Relaxed crystal structures

SrCO3 (Pnma), no spin, relaxed in r2SCAN:
{"group": "Pnma", "cell": {"a": 5.99, "b": 5.115, "c": 8.429}, "sites": [["Sr", "4c", 0.7566, 0.25, 0.4163], ["C", "4c", 0.9131, 0.25, 0.7585], ["O", "4c", 0.9037, 0.25, 0.9108], ["O", "8d", 0.9126, 0.4678, 0.6817]]}

Sr3(BO3)2 (R-3c), no spin, relaxed in r2SCAN:
{"group": "R-3c", "cell": {"a": 9.055, "c": 12.535}, "sites": [["Sr", "18e", 0.3547, 0, 0.25], ["B", "12c", 0, 0, 0.1156], ["O", "36f", 0.1581, 0.01, 0.1143]]}
